Relaxed structures: P42/mnm TiO2(110) on P3221 SiO2(10-10)

4 cells of TiO2(110) on 3 of SiO2(10-10), with [1-11] along [1-21-3]; the film is strained by +2.7% and −0.2% in the plane and +0.2% along its normal. The learned potential PET-MAD placed the film on the substrate, for up to three pairs of terminations. DFT then relaxed up to 6 Å on each side of the interface, with the rest of the substrate held and the rest of the film rigid, and the same atoms of each slab alone.

The interface (186 O, 45 Si and 48 Ti atoms), relaxed in r2SCAN+rVV10:
279
Lattice="4.874 5.3827 0 -9.748 5.3827 0 0 0 53.76" pbc="T T F"
O -3.89 3.945 6.798
O 0.984 3.945 6.798
O -3.89 9.328 6.798
O -6.995 6.143 7.036
O -2.121 6.143 7.036
O 2.753 6.143 7.036
Si -8.28 5.165 7.587
Si -3.406 5.165 7.587
Si 1.468 5.165 7.587
Si -1.035 1.584 7.805
Si -5.91 6.967 7.805
Si -1.035 6.967 7.805
O 0.406 1.032 7.893
O -4.468 6.415 7.893
O 0.406 6.415 7.893
O -1.316 2.802 8.749
O -6.19 8.185 8.749
O -1.316 8.185 8.749
O -7.778 4.863 9.151
O -2.904 4.863 9.151
O 1.97 4.863 9.151
Si -2.238 3.586 9.847
Si 2.636 3.586 9.847
Si -2.238 8.969 9.847
O -3.248 2.47 10.421
O 1.626 2.47 10.421
O -3.248 7.852 10.421
O -6.176 4.16 11.033
O -1.302 4.16 11.033
O 3.572 4.16 11.033
O -0.342 1.18 11.556
O -5.216 6.563 11.556
O -0.342 6.563 11.556
Si 1.129 1.802 11.801
Si -3.745 7.185 11.801
Si 1.129 7.185 11.801
Si -6.179 5.383 12.102
Si -1.305 5.383 12.102
Si 3.569 5.383 12.102
O -7.656 5.987 12.328
O -2.782 5.987 12.328
O 2.092 5.987 12.328
O -3.767 2.984 12.896
O 1.107 2.984 12.896
O -3.767 8.367 12.896
O -5.636 4.779 13.494
O -0.762 4.779 13.494
O 4.112 4.779 13.494
Si -4.701 3.589 14.062
Si 0.173 3.589 14.062
Si -4.701 8.971 14.062
O -0.762 2.398 14.63
O -5.636 7.781 14.63
O -0.762 7.781 14.63
O -3.767 4.193 15.228
O 1.107 4.193 15.228
O -3.767 9.575 15.228
O -7.656 6.573 15.797
O -2.782 6.573 15.797
O 2.092 6.573 15.797
Si -1.305 1.794 16.023
Si -6.179 7.177 16.023
Si -1.305 7.177 16.023
Si -8.616 5.383 16.323
Si -3.742 5.383 16.323
Si 1.132 5.383 16.323
O -0.345 0.604 16.549
O -5.219 5.987 16.549
O -0.345 5.987 16.549
O -1.33 2.984 17.117
O -6.204 8.367 17.117
O -1.33 8.367 17.117
O -8.073 4.779 17.715
O -3.199 4.779 17.715
O 1.675 4.779 17.715
Si -2.264 3.589 18.283
Si 2.61 3.589 18.283
Si -2.264 8.971 18.283
O -3.199 2.398 18.852
O 1.675 2.398 18.852
O -3.199 7.781 18.852
O -6.204 4.193 19.449
O -1.33 4.193 19.449
O 3.544 4.193 19.449
O -0.345 1.19 20.018
O -5.219 6.573 20.018
O -0.345 6.573 20.018
Si 1.132 1.794 20.244
Si -3.742 7.177 20.244
Si 1.132 7.177 20.244
Si -6.179 5.383 20.544
Si -1.305 5.383 20.544
Si 3.569 5.383 20.544
O -7.656 5.987 20.77
O -2.782 5.987 20.77
O 2.092 5.987 20.77
O -3.767 2.984 21.338
O 1.107 2.984 21.338
O -3.767 8.367 21.338
O 4.15 4.735 21.922
O -0.774 4.777 21.94
O -5.575 4.851 21.925
Si 0.069 3.491 22.434
Si -4.702 3.633 22.511
Si -4.665 8.954 22.566
O -0.863 2.214 22.699
O -0.866 7.894 23.027
O 2.178 6.048 23.484
O -5.602 7.991 23.486
O -3.591 9.503 23.633
O 0.832 3.909 23.777
O -3.914 4.213 23.798
Si -1.393 1.452 24.003
O -7.412 6.355 24.114
O -2.752 6.514 24.151
Si -1.329 7.216 24.407
Si 1.14 5.341 24.472
O -0.226 0.591 24.736
Si -8.487 5.322 24.695
O -0.213 6.127 24.794
Si -6.197 7.179 24.766
Si -3.632 5.38 24.89
O -2.023 2.525 25.004
O -5.026 6.151 25.34
O -1.465 8.243 25.648
O 1.939 5.101 25.862
O -6.985 8.055 25.938
O -2.67 4.739 26.094
O -0.014 3.525 26.238
O -8.005 4.822 26.166
Si -1.646 3.429 26.258
Si 1.593 3.672 26.533
Si -2.349 8.925 26.813
O -3.529 7.994 27.446
O -1.957 2.617 27.603
O -6.153 3.871 28.041
O 1.605 3.823 28.156
O -7.095 6.587 28.301
O 0.226 6.561 28.253
Ti -3.924 7.882 29.236
O -4.572 6.031 29.307
O 0.128 1.657 29.368
Ti -1.626 2.405 29.362
O -1.063 4.424 29.393
Ti -6.462 5.307 29.377
Ti 0.746 5.259 29.386
O 2.707 5.966 29.448
Ti -0.317 7.872 29.441
O -5.768 8.729 29.373
O -3.495 9.824 29.447
Ti 2.247 2.535 29.511
O -3.509 3.416 29.493
O -2.225 7.026 29.509
Ti -2.806 5.184 29.683
Ti 4.545 5.22 29.682
O 1.425 3.838 30.728
O -5.881 3.875 30.708
O 0.231 6.563 30.72
O -7.043 6.568 30.77
O -1.619 2.522 31.464
O -2.836 5.201 31.481
O 4.494 5.211 31.479
O -4.037 7.899 31.468
Ti -5.879 3.906 32.613
Ti 1.435 3.91 32.639
Ti -0.87 1.273 32.747
O 0.854 1.981 32.722
O -4.076 3.044 32.715
O -7.645 4.693 32.715
O -0.337 4.694 32.711
O -5.315 5.722 32.72
O 1.986 5.727 32.707
Ti -7.064 6.469 32.75
Ti 0.232 6.472 32.746
Ti -3.32 6.663 32.726
O -1.577 7.363 32.709
O -6.507 8.436 32.717
Ti -4.776 9.146 32.741
Ti -2.357 3.771 32.757
O -1.609 2.515 33.978
O -2.827 5.207 33.978
O 4.484 5.207 33.978
O -4.046 7.898 33.978
O -5.87 3.863 34.699
O 1.442 3.863 34.699
O -7.088 6.554 34.699
O 0.223 6.554 34.699
O 0.183 1.702 35.963
Ti -1.607 2.516 35.964
Ti 2.05 2.516 35.964
O -3.397 3.33 35.964
O -1.035 4.393 35.963
Ti -6.48 5.208 35.964
Ti -2.825 5.207 35.964
Ti 0.831 5.208 35.964
Ti 4.486 5.207 35.964
O -4.615 6.021 35.964
O 2.696 6.021 35.964
O -2.254 7.085 35.963
Ti -4.044 7.899 35.964
Ti -0.387 7.899 35.964
O -5.834 8.713 35.964
O -3.472 9.776 35.963
O -5.874 3.861 37.227
O 1.437 3.861 37.227
O -7.092 6.552 37.227
O 0.219 6.552 37.227
O -1.605 2.517 37.948
O -2.823 5.208 37.948
O 4.488 5.208 37.948
O -4.042 7.9 37.948
Ti -0.997 1.171 39.213
O 0.868 1.984 39.213
O -4.082 3.048 39.213
Ti -5.871 3.861 39.213
Ti -2.215 3.862 39.213
Ti 1.44 3.861 39.213
O -7.661 4.676 39.213
O -0.35 4.676 39.213
O -5.3 5.739 39.213
O 2.011 5.739 39.213
Ti -7.09 6.553 39.213
Ti -3.434 6.553 39.213
Ti 0.221 6.553 39.213
O -1.569 7.367 39.213
O -6.519 8.431 39.213
Ti -4.652 9.245 39.213
O -1.609 2.515 40.477
O -2.827 5.207 40.477
O 4.484 5.207 40.477
O -4.046 7.898 40.477
O -5.87 3.863 41.198
O 1.442 3.863 41.198
O -7.088 6.554 41.198
O 0.223 6.554 41.198
Ti 2.223 2.598 42.369
Ti -6.306 5.289 42.369
Ti 1.005 5.289 42.369
Ti -0.214 7.981 42.369
O 0.202 1.706 42.469
O -3.425 3.329 42.45
O -1.016 4.397 42.469
O -4.644 6.02 42.45
O 2.667 6.02 42.45
O -2.235 7.089 42.469
O -5.862 8.712 42.45
O -3.453 9.78 42.469
Ti -1.481 2.559 42.561
Ti -2.699 5.251 42.561
Ti 4.612 5.251 42.561
Ti -3.918 7.942 42.561
O -5.86 3.865 43.714
O 1.451 3.865 43.714
O -7.078 6.557 43.714
O 0.233 6.557 43.714
O -1.622 2.507 44.413
O -2.84 5.198 44.413
O 4.471 5.198 44.413
O -4.059 7.89 44.413
Ti -5.886 3.854 45.52
Ti 1.425 3.854 45.52
Ti -7.104 6.545 45.52
Ti 0.207 6.545 45.52
O 0.908 1.999 45.82
O -4.135 3.013 45.837
O -7.621 4.69 45.82
O -0.31 4.69 45.82
O -5.354 5.704 45.837
O 1.957 5.704 45.837
O -1.529 7.382 45.82
O -6.572 8.395 45.837
Ti -1.017 1.151 45.875
Ti -2.236 3.842 45.875
Ti -3.454 6.534 45.875
Ti -4.673 9.225 45.875
O -1.61 2.508 46.938
O -2.828 5.199 46.938
O 4.483 5.199 46.938
O -4.047 7.89 46.938

The strained slab of P42/mnm TiO2(110) alone (96 O and 48 Ti atoms), relaxed in r2SCAN+rVV10:
144
Lattice="4.874 5.3827 0 -9.748 5.3827 0 0 0 32" pbc="T T F"
O -5.864 3.851 6.655
O 1.447 3.851 6.655
O -7.082 6.542 6.655
O 0.229 6.542 6.655
O 0.141 1.664 7.748
Ti 2.043 2.498 7.718
O -1.077 4.356 7.747
Ti -6.49 5.187 7.718
Ti 0.821 5.187 7.718
O -2.296 7.047 7.748
Ti -0.394 7.88 7.718
O -3.514 9.739 7.747
O -3.344 3.346 7.762
O -4.562 6.037 7.763
O 2.749 6.037 7.762
O -5.781 8.728 7.762
Ti -1.61 2.503 8.055
Ti -2.825 5.198 8.055
Ti 4.486 5.198 8.055
Ti -4.047 7.886 8.055
O -5.868 3.852 9.179
O 1.443 3.852 9.179
O -7.087 6.543 9.179
O 0.225 6.544 9.179
O -1.584 2.515 9.866
O -2.801 5.207 9.866
O 4.51 5.207 9.866
O -4.021 7.898 9.866
Ti -5.737 3.902 11.034
Ti 1.573 3.901 11.034
Ti -6.956 6.593 11.034
Ti 0.356 6.593 11.034
O 0.853 1.975 11.146
O -4.051 3.045 11.123
O -7.676 4.667 11.146
O -0.366 4.667 11.146
O -5.27 5.737 11.123
O 2.041 5.737 11.123
O -1.584 7.358 11.146
O -6.489 8.428 11.123
Ti -0.817 1.241 11.213
Ti -2.035 3.933 11.213
Ti -3.253 6.625 11.213
Ti -4.472 9.316 11.212
O -1.593 2.512 12.39
O -2.812 5.203 12.39
O 4.499 5.203 12.39
O -4.03 7.894 12.39
O -5.854 3.859 13.111
O 1.457 3.859 13.111
O -7.073 6.551 13.111
O 0.238 6.551 13.111
O 0.198 1.699 14.375
Ti -1.591 2.512 14.376
Ti 2.065 2.513 14.376
O -3.381 3.326 14.376
O -1.02 4.39 14.375
Ti -6.465 5.204 14.376
Ti -2.81 5.204 14.376
Ti 0.846 5.204 14.376
Ti 4.501 5.204 14.376
O -4.6 6.018 14.376
O 2.711 6.018 14.376
O -2.239 7.081 14.375
Ti -4.028 7.895 14.376
Ti -0.372 7.896 14.376
O -5.818 8.709 14.376
O -3.457 9.773 14.375
O -5.858 3.857 15.64
O 1.453 3.857 15.64
O -7.077 6.549 15.64
O 0.234 6.549 15.64
O -1.589 2.514 16.36
O -2.808 5.205 16.36
O 4.503 5.205 16.36
O -4.026 7.896 16.36
Ti -0.981 1.167 17.625
O 0.883 1.981 17.625
O -4.066 3.044 17.625
Ti -5.856 3.858 17.625
Ti -2.2 3.858 17.625
Ti 1.455 3.858 17.625
O -7.646 4.672 17.625
O -0.335 4.672 17.625
O -5.285 5.736 17.625
O 2.026 5.736 17.625
Ti -7.075 6.549 17.625
Ti -3.418 6.55 17.625
Ti 0.236 6.549 17.625
O -1.554 7.363 17.625
O -6.503 8.427 17.625
Ti -4.637 9.241 17.625
O -1.593 2.512 18.889
O -2.812 5.203 18.889
O 4.499 5.203 18.889
O -4.03 7.894 18.889
O -5.854 3.859 19.61
O 1.457 3.859 19.61
O -7.073 6.551 19.61
O 0.238 6.551 19.61
Ti 2.238 2.594 20.781
Ti -6.291 5.286 20.781
Ti 1.02 5.286 20.781
Ti -0.199 7.977 20.781
O 0.218 1.702 20.881
O -3.41 3.325 20.862
O -1.001 4.394 20.881
O -4.628 6.017 20.862
O 2.683 6.017 20.862
O -2.219 7.085 20.881
O -5.847 8.708 20.862
O -3.438 9.777 20.881
Ti -1.465 2.556 20.973
Ti -2.684 5.247 20.973
Ti 4.627 5.247 20.973
Ti -3.902 7.939 20.973
O -5.844 3.862 22.126
O 1.467 3.862 22.126
O -7.063 6.553 22.126
O 0.248 6.553 22.126
O -1.606 2.503 22.825
O -2.825 5.195 22.825
O 4.486 5.195 22.825
O -4.043 7.886 22.825
Ti -5.87 3.85 23.932
Ti 1.441 3.85 23.932
Ti -7.089 6.542 23.932
Ti 0.222 6.542 23.932
O 0.924 1.995 24.232
O -4.12 3.009 24.249
O -7.606 4.687 24.232
O -0.295 4.687 24.232
O -5.338 5.7 24.249
O 1.973 5.7 24.249
O -1.513 7.378 24.232
O -6.557 8.392 24.249
Ti -1.002 1.147 24.287
Ti -2.221 3.839 24.287
Ti -3.439 6.53 24.287
Ti -4.658 9.221 24.287
O -1.595 2.504 25.349
O -2.813 5.195 25.349
O 4.498 5.195 25.349
O -4.032 7.887 25.349

The interface (186 O, 45 Si and 48 Ti atoms), relaxed in r2SCAN+rVV10:
279
Lattice="4.874 5.3827 0 -9.748 5.3827 0 0 0 53.76" pbc="T T F"
O -5.275 4.505 6.531
O -0.401 4.505 6.531
O -5.275 9.888 6.531
Si -4.905 3.753 7.783
Si -0.031 3.753 7.783
Si -4.905 9.136 7.783
O -0.739 2.419 8.325
O -5.613 7.802 8.325
O -0.739 7.802 8.325
O -3.799 4.196 8.879
O 1.075 4.196 8.879
O -3.799 9.578 8.879
O -7.62 6.56 9.469
O -2.746 6.56 9.469
O 2.128 6.56 9.469
Si -1.279 1.794 9.714
Si -6.153 7.177 9.714
Si -1.279 7.177 9.714
Si -8.588 5.38 9.99
Si -3.714 5.38 9.99
Si 1.16 5.38 9.99
O -0.319 0.599 10.221
O -5.193 5.982 10.221
O -0.319 5.982 10.221
O -1.312 2.972 10.817
O -6.186 8.355 10.817
O -1.312 8.355 10.817
O -8.052 4.76 11.373
O -3.178 4.76 11.373
O 1.696 4.76 11.373
Si -2.255 3.579 11.977
Si 2.619 3.579 11.977
Si -2.255 8.961 11.977
O -3.198 2.396 12.541
O 1.676 2.396 12.541
O -3.198 7.778 12.541
O -6.204 4.193 13.142
O -1.33 4.193 13.142
O 3.544 4.193 13.142
O -0.345 1.19 13.71
O -5.219 6.573 13.71
O -0.345 6.573 13.71
Si 1.132 1.794 13.936
Si -3.742 7.177 13.936
Si 1.132 7.177 13.936
Si -6.179 5.383 14.236
Si -1.305 5.383 14.236
Si 3.569 5.383 14.236
O -7.656 5.987 14.462
O -2.782 5.987 14.462
O 2.092 5.987 14.462
O -3.767 2.984 15.03
O 1.107 2.984 15.03
O -3.767 8.367 15.03
O -5.636 4.779 15.628
O -0.762 4.779 15.628
O 4.112 4.779 15.628
Si -4.701 3.589 16.196
Si 0.173 3.589 16.196
Si -4.701 8.971 16.196
O -0.762 2.398 16.765
O -5.636 7.781 16.765
O -0.762 7.781 16.765
O -3.767 4.193 17.363
O 1.107 4.193 17.363
O -3.767 9.575 17.363
O -7.656 6.573 17.931
O -2.782 6.573 17.931
O 2.092 6.573 17.931
Si -1.305 1.794 18.157
Si -6.179 7.177 18.157
Si -1.305 7.177 18.157
Si -8.616 5.383 18.457
Si -3.742 5.383 18.457
Si 1.132 5.383 18.457
O -0.345 0.604 18.683
O -5.219 5.987 18.683
O -0.345 5.987 18.683
O -1.33 2.984 19.251
O -6.204 8.367 19.251
O -1.33 8.367 19.251
O -8.073 4.779 19.849
O -3.199 4.779 19.849
O 1.675 4.779 19.849
Si -2.264 3.589 20.417
Si 2.61 3.589 20.417
Si -2.264 8.971 20.417
O -3.199 2.398 20.986
O 1.675 2.398 20.986
O -3.199 7.781 20.986
O -6.204 4.193 21.584
O -1.33 4.193 21.584
O 3.544 4.193 21.584
O -0.345 1.19 22.152
O -5.219 6.573 22.152
O -0.345 6.573 22.152
Si 1.132 1.794 22.378
Si -3.742 7.177 22.378
Si 1.132 7.177 22.378
Si -6.182 5.376 22.69
Si -1.291 5.375 22.693
Si 3.561 5.395 22.658
O -7.665 5.985 22.924
O -2.769 5.996 22.925
O 2.086 5.983 22.889
O 1.208 3.061 23.402
O -3.803 8.393 23.428
O -3.851 2.904 23.546
O -5.699 4.703 24.073
O -0.72 4.745 24.072
O 4.136 4.861 24.06
Si -4.846 8.912 24.536
Si 0.424 3.743 24.644
Si -4.876 3.447 24.68
O -5.86 7.793 25.015
O -1.028 7.663 25.203
O -0.21 2.443 25.379
O 1.336 4.518 25.719
O -3.83 9.458 25.729
O -3.979 3.96 25.916
O -2.194 1.257 26.399
O -7.045 6.095 26.39
Si -8.414 5.407 26.469
O -4.437 6.535 26.494
Si -5.876 7.279 26.642
Si -1.28 6.992 26.682
Si -0.825 1.977 26.793
Si -3.73 5.176 26.949
O -2.169 5.628 26.894
Si 1.56 5.594 26.923
O 0.149 6.372 27.128
O -6.237 8.785 27.197
O 0.217 0.74 27.32
O -2 8.177 27.573
O -0.679 3.136 27.872
O 2.155 4.928 28.328
O -4.309 4.675 28.4
O -5.864 6.98 28.452
O -3.168 2.036 28.693
Ti -6.431 8.715 29.069
Ti -2.463 8.546 29.352
O -4.655 9.473 29.37
O 1.445 2.351 29.506
O -7.152 5.024 29.522
Ti -0.222 3.247 29.694
Ti -3.835 3.271 29.714
O -3.255 6.799 29.67
O -0.875 1.313 29.844
O 0.198 5.119 29.849
O -0.864 7.78 29.806
O -2.106 4.142 29.874
Ti -8.889 5.833 29.866
Ti -5.059 6.074 29.888
Ti -1.485 5.884 30.028
Ti 2.181 6.043 29.955
O 2.743 4.505 30.879
O -4.632 4.628 31.037
O -5.765 7.278 30.986
O -3.387 1.945 31.121
O -0.312 3.194 31.74
O -8.82 5.883 31.69
O -2.733 8.614 31.737
O -1.525 5.94 31.802
Ti 2.739 4.481 32.848
O -1.56 1.034 32.962
Ti 0.142 1.79 33.024
O 2.178 2.685 32.96
O -2.784 3.777 33.006
Ti -4.548 4.529 32.971
Ti -0.979 4.485 33.044
Ti -8.067 4.571 32.958
O -6.377 5.391 32.999
O 0.929 5.369 32.972
O -3.994 6.449 33.003
Ti 1.375 7.173 33.048
Ti -5.82 7.319 32.968
Ti -2.29 7.258 33.029
O -0.272 8.093 33.03
O -5.253 9.13 32.964
O -0.314 3.218 34.253
O -8.844 5.91 34.253
O -1.533 5.91 34.253
O -2.751 8.601 34.253
O -3.357 1.875 34.974
O -4.575 4.566 34.974
O 2.736 4.566 34.974
O -5.793 7.257 34.974
O -0.884 1.342 36.239
O 1.478 2.405 36.238
Ti -3.967 3.219 36.239
Ti -0.312 3.219 36.239
O -2.102 4.033 36.239
O -7.052 5.097 36.238
O 0.259 5.097 36.238
Ti -8.842 5.91 36.239
Ti -5.185 5.911 36.239
Ti -1.531 5.91 36.239
Ti 2.126 5.911 36.239
O -3.321 6.724 36.239
O -0.959 7.788 36.238
Ti -6.404 8.602 36.239
Ti -2.749 8.602 36.239
O -4.539 9.416 36.239
O -3.361 1.873 37.503
O -4.579 4.564 37.503
O 2.732 4.564 37.503
O -5.798 7.255 37.503
O -0.31 3.22 38.224
O -8.84 5.912 38.224
O -1.529 5.912 38.224
O -2.747 8.603 38.224
O -1.569 1.06 39.488
Ti -3.359 1.873 39.489
Ti 0.298 1.874 39.489
O 2.163 2.687 39.489
O -2.787 3.751 39.488
Ti -8.232 4.565 39.489
Ti -4.577 4.565 39.489
Ti -0.921 4.565 39.489
Ti 2.734 4.565 39.489
O -6.367 5.379 39.489
O 0.944 5.379 39.489
O -4.006 6.442 39.488
Ti -5.795 7.256 39.489
Ti -2.139 7.257 39.489
O -0.274 8.07 39.489
O -5.224 9.134 39.488
O -0.314 3.218 40.752
O -8.844 5.91 40.752
O -1.533 5.91 40.752
O -2.751 8.601 40.752
O -3.357 1.875 41.473
O -4.575 4.566 41.473
O 2.736 4.566 41.473
O -5.793 7.257 41.473
Ti -3.793 3.301 42.644
Ti -5.012 5.992 42.644
Ti 2.299 5.992 42.644
Ti -6.23 8.684 42.644
O -0.912 1.341 42.726
O 1.497 2.409 42.744
O -2.131 4.032 42.726
O -7.033 5.1 42.744
O 0.278 5.1 42.744
O -3.349 6.723 42.726
O -0.94 7.792 42.744
O -4.568 9.415 42.726
Ti -0.186 3.263 42.836
Ti -8.716 5.954 42.836
Ti -1.405 5.954 42.836
Ti -2.623 8.645 42.836
O -3.347 1.877 43.99
O -4.565 4.568 43.99
O 2.746 4.568 43.99
O -5.784 7.26 43.99
O -0.327 3.21 44.689
O -8.857 5.901 44.689
O -1.546 5.901 44.689
O -2.764 8.593 44.689
Ti -3.373 1.866 45.796
Ti -4.591 4.557 45.796
Ti 2.72 4.557 45.796
Ti -5.81 7.248 45.796
O -1.622 1.024 46.112
O 2.203 2.702 46.095
O -2.841 3.716 46.112
O -6.327 5.393 46.095
O 0.984 5.393 46.095
O -4.059 6.407 46.112
O -0.234 8.085 46.095
O -5.278 9.099 46.112
Ti 0.277 1.854 46.15
Ti -0.941 4.545 46.15
Ti -2.16 7.237 46.15
Ti -3.378 9.928 46.15
O -0.315 3.211 47.213
O -8.845 5.902 47.213
O -1.534 5.902 47.213
O -2.752 8.593 47.213
